Relaxed structures from a DFT study of the reaction H2* + Cl* → HCl* + H* on Mo(110) precovered with 8.9 Cl per nm²

They can include metastable forms and reference structures, such as a clean host or a free molecule. Learned potentials proposed many of the starting structures, and made any amorphous part.

A slab (Cl10Mo64), relaxed in rev-vdW-DF2 with the first 32 atoms held:
74
Lattice="10.9074 0 0 -3.6358 10.2836 0 0 0 25" pbc="T T F"
Mo 0 0 6
Mo 2.727 0 6
Mo 5.454 0 6
Mo 8.181 0 6
Mo -0.909 2.571 6
Mo 1.818 2.571 6
Mo 4.545 2.571 6
Mo 7.272 2.571 6
Mo -1.818 5.142 6
Mo 0.909 5.142 6
Mo 3.636 5.142 6
Mo 6.363 5.142 6
Mo -2.727 7.713 6
Mo 0 7.713 6
Mo 2.727 7.713 6
Mo 5.454 7.713 6
Mo 0.909 1.285 8.226
Mo 3.636 1.285 8.226
Mo 6.363 1.285 8.226
Mo 9.089 1.285 8.226
Mo 0 3.856 8.226
Mo 2.727 3.856 8.226
Mo 5.454 3.856 8.226
Mo 8.181 3.856 8.226
Mo -0.909 6.427 8.226
Mo 1.818 6.427 8.226
Mo 4.545 6.427 8.226
Mo 7.272 6.427 8.226
Mo -1.818 8.998 8.226
Mo 0.909 8.998 8.226
Mo 3.636 8.998 8.226
Mo 6.363 8.998 8.226
Mo 0.01 0.007 10.418
Mo 5.453 0 10.432
Mo 7.268 2.586 10.44
Mo 3.631 5.137 10.437
Mo -0.002 7.704 10.397
Mo 5.448 7.726 10.436
Mo 2.739 0.011 10.489
Mo 8.177 0.001 10.464
Mo -0.909 2.571 10.453
Mo 1.818 2.567 10.486
Mo 4.549 2.559 10.475
Mo 0.907 5.145 10.494
Mo 9.084 5.144 10.476
Mo 6.363 5.152 10.479
Mo 2.712 7.704 10.501
Mo 8.158 7.708 10.49
Mo -1.78 8.977 12.545
Mo 3.662 9.03 12.515
Mo 9.188 1.234 12.571
Mo 3.736 1.254 12.633
Mo 2.769 3.871 12.64
Mo 4.506 6.335 12.64
Mo 7.179 6.451 12.629
Mo 0.84 1.313 12.696
Mo 6.4 1.387 12.66
Mo -0.016 3.824 12.711
Mo 5.472 3.844 12.722
Mo 8.165 3.844 12.661
Mo -0.928 6.441 12.664
Mo 1.748 6.443 12.663
Mo 0.82 8.946 12.672
Mo 6.345 9.094 12.691
Cl 5.155 0.221 14.525
Cl 8.061 2.014 14.547
Cl 2.504 2.164 14.504
Cl 3.018 5.558 14.545
Cl 8.438 5.595 14.515
Cl 5.746 7.466 14.527
Cl 0.438 7.373 14.623
Cl -2.904 9.757 14.591
Cl 0.006 3.842 15.066
Cl 5.531 3.813 15.078
